Relaxed crystal structures

CuGaF6 (R-3), relaxed in r2SCAN:
{"group": "R-3", "cell": {"a": 4.852, "c": 13.079}, "sites": [["Cu", "3a", 0, 0, 0], ["Ga", "3b", 0, 0, 0.5], ["F", "18f", 0.0009, 0.3667, 0.7501]]}

BeNiF6 (R-3), relaxed in r2SCAN:
{"group": "R-3", "cell": {"a": 4.578, "c": 12.147}, "sites": [["Be", "3a", 0, 0, 0], ["Ni", "3b", 0, 0, 0.5], ["F", "18f", 0.0026, 0.3731, 0.7487]]}

BeGeF6 (R-3), relaxed in r2SCAN:
{"group": "R-3", "cell": {"a": 4.701, "c": 12.281}, "sites": [["Be", "3a", 0, 0, 0], ["Ge", "3b", 0, 0, 0.5], ["F", "18f", 0.005, 0.3932, 0.7488]]}

BeCoF6 (R-3), relaxed in r2SCAN:
{"group": "R-3", "cell": {"a": 4.612, "c": 12.126}, "sites": [["Be", "3a", 0, 0, 0], ["Co", "3b", 0, 0, 0.5], ["F", "18f", 0.0039, 0.3775, 0.7488]]}

CoAlF6 (R-3), no spin, relaxed in r2SCAN:
{"group": "R-3", "cell": {"a": 4.747, "c": 12.607}, "sites": [["Al", "3a", 0, 0, 0], ["Co", "3b", 0, 0, 0.5], ["F", "18f", 0.0027, 0.3784, 0.7491]]}

V6ON (R-3), no spin, relaxed in r2SCAN:
{"group": "R-3", "cell": {"a": 4.789, "c": 13.635}, "sites": [["N", "3a", 0, 0, 0], ["O", "3b", 0, 0, 0.5], ["V", "18f", 0.0059, 0.3295, 0.7505]]}
